Computed properties of CsKHCl (P4mm)

The formula and the starting structure were drawn at random, so another structure may well be more stable.

How was it computed?
The geometry is from PBEsol (VASP, 520 eV cutoff) under symmetry constraints. Single-point runs followed with G0W0@PBE (ABINIT) and r2SCAN (Quantum ESPRESSO). Values from the machine-learned potential SevenNet-l3i5 follow a separate relaxation.

Computing times, on virtual CPUs of a shared Intel Xeon server
Method | k-points | One run
PBEsol (VASP) | 6×6×4 | not given
r2SCAN (Quantum ESPRESSO) | 6×6×4 | 2.4 min on 1 CPU
HSE06@PBE (GPAW) | 4×4×2 | not given
G0W0@PBE (ABINIT) | 3×3×2 | not given
SevenNet-l3i5 | n/a | under 1 s on 1 CPU
One run is the wall time to compute the 4-atom cell from scratch, at fixed geometry with those k-points, plus any analysis of its bands, orbitals and charges, which differs between methods.

The G0W0@PBE k-mesh misses a band edge, which was reached by a step of 0.29 eV along the PBEsol bands.

What does the calculation predict?
Property | Method and value
Band gap (eV) | PBEsol gives 2.86, G0W0@PBE gives 5.24, r2SCAN gives 3.36
Formation energy (eV/atom) | PBEsol gives −1.073, SevenNet-l3i5 gives −1.049
Volume per atom (Å³) | PBEsol gives 32.88, SevenNet-l3i5 gives 34.08
Mean static permittivity | PBEsol gives 6.3
Bulk modulus (GPa) | PBEsol gives 13, SevenNet-l3i5 gives 16
Harmonic-mean electron mass (m_e) | PBEsol gives 0.842, r2SCAN gives 0.901

In PBEsol the gap is indirect; the valence edge is mainly H s.

What is known of its stability?
At 0 K, PBEsol finds no imaginary vibration at the zone centre, though local-orbital optB88-vdW in the program CP2K finds almost no stiffness against one strain.

Where are the atoms?
The crystal is tetragonal (P4mm). Its primitive cell in POSCAR format:
CsKHCl
1.0
0 3.0853 -3.0853
0 3.0853 3.0853
6.9087 0 0
H Cl K Cs
1 1 1 1
Direct
0 0 0.0523
0.5 0.5 0.492
0 0 0.4366
0.5 0.5 0.9859

Cs has 2 Cl at 3.41 to 3.50 and 4 H at 3.12 Å; K has 4 Cl at 3.11 and 1 H at 2.66 Å.